Relaxed point defects in AgGaTeS (Cc)

Each is one defect in a periodic cell, named by the atoms that it adds and removes. Nearby atoms may have rearranged, and its site needn't be the most stable one. Unless it was free, the lattice is the bulk crystal's, which may come from another functional.

V in place of one Ga atom (Ag12Ga11S12Te12V, charge +2), loosely relaxed in HSE06:
48
Lattice="4.0274 8.545 -5.5661 -4.0274 8.545 5.5661 8.7504 -4.2725 5.5772" pbc="T T T"
Te 4.391 7.442 -4.126
Ga 6.609 7.576 -2.747
V 2.383 11.882 -2.729
Te 2.412 9.717 -1.471
S 2.162 5.12 -1.352
S 2.054 13.599 -1.412
Te 6.644 5.4 -1.344
S 6.438 9.409 -1.343
Ga 0.293 5.315 -0.058
Ga 8.829 5.141 0.003
Ag 4.248 5.548 0.034
Ag 0.001 1.353 0.086
Ga 4.64 9.506 0.071
Ga 0.201 13.771 0.101
Te 4.591 3.123 1.385
Te 0.392 7.457 1.385
S 4.398 7.668 1.407
Te 4.598 11.712 1.42
S 0.13 11.908 1.428
S 8.645 3.397 1.472
S 0.08 3.486 1.505
Te 9.055 7.405 1.498
Ag 6.473 -1.342 2.749
Ag 10.73 2.92 2.792
Ag 2.231 2.961 2.823
Ga 6.751 3.321 2.811
Ag -1.967 7.243 2.806
Ag 6.503 7.313 2.808
Ga 2.573 7.614 2.827
Ag 2.217 11.528 2.823
Ga -1.742 11.828 2.793
Ga 6.827 11.913 2.791
Te 6.845 1.082 4.154
S 6.633 5.172 4.171
Te 2.61 5.398 4.161
S 2.371 9.431 4.219
Te -1.687 9.653 4.212
Te 6.86 9.701 4.165
S 6.663 13.71 4.246
Ag 0.195 5.524 5.516
Ag 4.496 1.311 5.579
Ga 4.797 5.231 5.582
Ag 8.729 5.553 5.56
Ga 0.526 9.464 5.591
Ag 4.477 9.848 5.587
Te 4.841 7.432 6.95
S 4.653 3.404 6.998
S 0.348 7.614 6.954

V in place of one Ga atom (Ag12Ga11S12Te12V, charge +1, atomic moments summing to 1.1 μB), relaxed in HSE06:
48
Lattice="4.0274 8.545 -5.5661 -4.0274 8.545 5.5661 8.7504 -4.2725 5.5772" pbc="T T T"
Te 4.372 7.457 -4.118
Ga 6.586 7.599 -2.738
V 2.4 11.939 -2.726
Te 2.44 9.672 -1.479
S 2.164 5.134 -1.378
Te 6.631 5.392 -1.386
S 6.425 9.417 -1.321
S 2.093 13.691 -1.298
Ga 8.799 5.201 0.025
Ga 0.327 5.257 -0.02
Ag 4.253 5.56 0.013
Ag -0.01 1.333 0.054
Ga 4.577 9.484 0.051
Ga 0.249 13.791 0.094
Te 4.592 3.134 1.382
S 0.153 3.457 1.425
Te 0.374 7.449 1.373
S 4.395 7.656 1.43
Te 4.614 11.685 1.42
S 0.12 11.91 1.408
S 8.626 3.401 1.451
Te 8.974 7.42 1.456
Ag 6.486 -1.341 2.768
Ag 10.71 2.945 2.794
Ag 2.231 2.957 2.816
Ga 6.753 3.325 2.803
Ag -1.982 7.224 2.808
Ag 6.505 7.306 2.812
Ga 2.552 7.602 2.816
Ag 2.211 11.523 2.801
Ga -1.723 11.83 2.799
Ga 6.82 11.895 2.802
Te 6.873 1.088 4.163
S 6.634 5.16 4.186
Te 2.602 5.394 4.172
S 2.362 9.423 4.212
Te -1.677 9.641 4.194
Te 6.858 9.691 4.196
S 6.641 13.695 4.247
Ag 8.787 5.559 5.519
Ag 4.516 1.277 5.585
Ga 4.788 5.222 5.581
Ag 0.22 5.528 5.573
Ga 0.522 9.468 5.594
Ag 4.46 9.847 5.586
S 4.644 3.398 6.993
Te 4.849 7.427 6.955
S 0.352 7.641 6.988

V in place of one Ga atom (Ag12Ga11S12Te12V, atomic moments summing to 1.8 μB), loosely relaxed in HSE06:
48
Lattice="4.0274 8.545 -5.5661 -4.0274 8.545 5.5661 8.7504 -4.2725 5.5772" pbc="T T T"
Te 4.371 7.469 -4.131
Ga 6.575 7.604 -2.748
V 2.408 11.937 -2.737
S 2.165 5.151 -1.388
Te 6.633 5.382 -1.412
Te 2.419 9.678 -1.45
S 6.412 9.414 -1.33
S 2.11 13.717 -1.299
Ga 8.799 5.241 0.036
Ga 0.325 5.253 -0.028
Ag 4.264 5.556 0.005
Ga 4.552 9.465 0.039
Ag 0.032 9.826 -0.025
Ga 0.271 13.807 0.074
Te 4.601 3.15 1.41
S 0.171 3.443 1.388
S 8.63 3.394 1.413
Te 0.367 7.427 1.396
S 4.402 7.644 1.44
Te 4.631 11.674 1.413
S 0.124 11.932 1.408
Te 8.937 7.397 1.471
Ag 6.49 -1.303 2.803
Ag 2.213 2.954 2.811
Ag 10.707 2.977 2.798
Ga 6.795 3.332 2.805
Ag -1.998 7.225 2.804
Ag 6.511 7.267 2.8
Ga 2.551 7.584 2.814
Ag 2.223 11.504 2.781
Ga -1.714 11.853 2.792
Ga 6.82 11.877 2.815
Te 6.869 1.127 4.173
S 6.635 5.15 4.212
Te 2.6 5.384 4.194
S 2.357 9.411 4.209
Te -1.668 9.653 4.181
Te 6.868 9.677 4.191
S 6.622 13.694 4.225
Ag 8.726 -2.943 5.594
Ag 4.494 1.238 5.615
Ga 4.797 5.208 5.601
Ag 0.214 5.545 5.599
Ga 0.521 9.49 5.6
Ag 4.469 9.836 5.566
S 4.638 3.377 6.995
Te 4.849 7.421 6.964
S 0.361 7.664 6.994

V in place of one Ga atom (Ag12Ga11S12Te12V, charge -1, atomic moments summing to 2.6 μB), loosely relaxed in HSE06:
48
Lattice="4.0274 8.545 -5.5661 -4.0274 8.545 5.5661 8.7504 -4.2725 5.5772" pbc="T T T"
Te 4.366 7.482 -4.126
V 2.547 12.061 -2.867
Ga 6.56 7.621 -2.741
S 2.208 5.212 -1.465
Te 6.632 5.385 -1.428
Te 2.395 9.767 -1.412
S 6.418 9.401 -1.296
S 2.064 13.719 -1.236
Ga 0.415 5.208 -0.049
Ag 4.273 5.556 -0.009
Ga 4.497 9.444 0.008
Ag 0.022 9.827 -0.027
Ga 8.776 5.27 0.052
Ga 0.259 13.826 0.099
S 0.388 3.356 1.234
Te 4.628 3.15 1.403
S 8.621 3.392 1.412
Te 0.351 7.392 1.373
S 4.361 7.636 1.444
Te 4.631 11.66 1.38
S 0.112 11.934 1.417
Te 8.884 7.361 1.518
Ag 6.503 -1.274 2.821
Ag 10.712 3.123 2.84
Ga 6.807 3.31 2.82
Ag -2.01 7.16 2.826
Ag 6.456 7.236 2.803
Ga 2.513 7.574 2.81
Ag 2.231 11.496 2.76
Ga -1.707 11.868 2.798
Ga 6.781 11.855 2.825
Ag 2.279 2.954 2.873
Te -1.634 9.644 4.13
Te 6.894 1.126 4.219
S 6.612 5.132 4.232
Te 2.573 5.394 4.233
S 2.351 9.409 4.206
Te 6.85 9.668 4.208
S 6.587 13.693 4.206
Ag 8.705 -3.013 5.51
Ga 4.777 5.189 5.622
Ag 0.152 5.575 5.612
Ga 0.51 9.494 5.595
Ag 4.455 9.839 5.564
Ag 4.51 1.179 5.682
S 4.616 3.37 7.021
Te 4.853 7.412 6.963
S 0.361 7.689 7.018

V in place of one Ga atom (Ag12Ga11S12Te12V, charge -2, atomic moments summing to 3.1 μB), relaxed in HSE06:
48
Lattice="4.0274 8.545 -5.5661 -4.0274 8.545 5.5661 8.7504 -4.2725 5.5772" pbc="T T T"
Te 4.362 7.498 -4.164
Ga 6.539 7.621 -2.758
Ag 1.974 7.481 -2.719
S 2.202 5.257 -1.496
Te 6.607 5.359 -1.479
Te 2.394 9.857 -1.436
S 6.369 9.382 -1.307
S 2.079 13.691 -1.257
Ga 0.433 5.21 -0.021
Ga 8.731 5.295 0.043
Ag 4.258 5.536 -0.028
Ga 4.433 9.369 0.006
Ag 0.055 9.797 -0.019
Ga 0.303 13.819 0.072
S 0.49 3.371 1.222
Te 4.644 11.627 1.337
Te 4.645 3.146 1.413
S 8.627 3.399 1.401
Te 0.356 7.386 1.409
S 0.107 11.932 1.411
Te 8.859 7.4 1.462
S 4.388 7.571 1.489
V -1.48 3.558 2.533
Ag 2.251 11.446 2.719
Ga 6.832 3.291 2.828
Ag -2.02 7.135 2.835
Ag 6.508 7.196 2.823
Ga 2.524 7.543 2.82
Ga 6.755 11.84 2.827
Ga -1.688 11.889 2.815
Ag 6.527 -1.242 2.87
Ag 2.315 2.973 2.915
Te -1.64 9.651 4.135
S 2.359 9.393 4.218
Te 6.861 9.653 4.21
S 6.557 13.681 4.202
Te 6.896 1.141 4.276
S 6.616 5.104 4.261
Te 2.549 5.395 4.296
Ag 8.656 -2.954 5.52
Ga 4.775 5.18 5.64
Ga 0.509 9.49 5.597
Ag 4.464 9.833 5.575
Ag 4.452 1.228 5.655
Ag 0.084 5.587 5.652
S 4.61 3.371 7.044
Te 4.865 7.405 6.984
S 0.375 7.697 7.039

V in place of one Ga atom (Ag12Ga11S12Te12V, charge -4, atomic moments summing to 3.2 μB), relaxed in HSE06:
48
Lattice="4.0274 8.545 -5.5661 -4.0274 8.545 5.5661 8.7504 -4.2725 5.5772" pbc="T T T"
Te 4.444 7.454 -4.244
Ga 6.68 7.584 -2.862
Ag 2.008 7.799 -2.76
S 2.244 5.308 -1.548
Te 6.654 5.327 -1.531
S 6.289 9.339 -1.533
Te 2.425 10.257 -1.507
S 2.072 13.79 -1.466
Ga 4.122 8.179 -0.886
Ag 0.117 9.823 -0.164
Ga 0.285 13.828 -0.09
Ga 0.575 5.21 0.008
Ga 8.737 5.302 0.043
Ag 4.373 5.65 0.091
Te 4.721 11.438 1.207
S 0.131 11.971 1.333
Te 4.792 3.167 1.388
S 0.567 3.446 1.404
S 8.671 3.444 1.4
Te 0.524 7.447 1.38
Te 8.541 7.412 1.482
S 4.482 7.662 1.755
Ag 2.35 11.456 2.581
Ag -1.929 7.337 2.731
Ga -1.665 11.959 2.755
Ga 6.592 11.966 2.838
Ag 2.562 3.008 2.929
Ga 2.637 7.524 2.93
Ag 6.492 -1.047 3.016
Ga 6.931 2.992 3.031
Ag 6.408 6.957 3.15
Te -1.631 9.748 4.141
Te 6.832 9.685 4.147
S 2.363 9.445 4.22
S 6.61 13.781 4.272
Te 2.498 5.377 4.382
S 6.578 4.9 4.484
Te 6.799 0.914 4.939
Ag 8.708 -2.846 5.624
Ga 0.538 9.531 5.601
Ag 4.47 9.88 5.596
Ga 4.703 5.196 5.733
Ag -0.017 5.336 5.736
Ag 3.92 1.317 5.819
S 0.478 7.637 6.92
S 4.546 3.409 7.149
Te 4.815 7.468 7.051
V 7.076 -0.552 7.774

V in place of one Ga atom (Ag12Ga11S12Te12V, charge -3, atomic moments summing to 2.5 μB), loosely relaxed in HSE06:
48
Lattice="4.0274 8.545 -5.5661 -4.0274 8.545 5.5661 8.7504 -4.2725 5.5772" pbc="T T T"
Te 4.372 7.455 -4.291
V 2.571 11.926 -3.036
Ga 6.427 7.698 -2.786
S 1.938 13.657 -1.618
S 2.176 5.194 -1.525
Te 6.586 5.389 -1.499
Te 2.389 9.729 -1.44
S 6.423 9.394 -1.234
Ga 0.422 5.25 -0.073
Ag 4.235 5.589 -0.074
Ga 4.472 9.462 0.035
Ga 8.665 5.288 0.054
Ga 1.663 13.584 0.827
S 0.518 3.424 1.237
Te 4.621 3.155 1.344
Te 0.387 7.458 1.285
S 8.583 3.376 1.39
Te 4.623 11.682 1.371
S 4.374 7.622 1.45
S 0.042 11.758 1.463
Te 8.817 7.358 1.551
Ag 10.774 3.106 2.731
Ag 6.451 -1.278 2.817
Ga 6.784 3.337 2.797
Ag -1.955 7.283 2.79
Ga 2.504 7.549 2.776
Ag 2.221 11.369 2.774
Ga -1.731 11.773 2.805
Ag 2.372 2.926 2.934
Ga 6.727 11.732 2.911
Ag 6.429 7.567 2.98
Te 6.873 1.151 4.219
S 6.507 5.182 4.166
Te 2.528 5.39 4.227
S 2.317 9.326 4.244
S 6.47 13.693 4.195
Te -1.789 9.638 4.272
Te 7.063 9.779 4.462
Ag 0.041 5.625 5.401
Ag 8.675 5.6 5.409
Ag 4.524 9.824 5.394
Ga 4.726 5.195 5.648
Ga 0.441 9.458 5.589
Ag 8.425 -2.905 5.703
Ag 4.526 1.207 5.748
S 4.578 3.402 7.045
Te 4.799 7.418 6.968
S 0.311 7.693 7.023
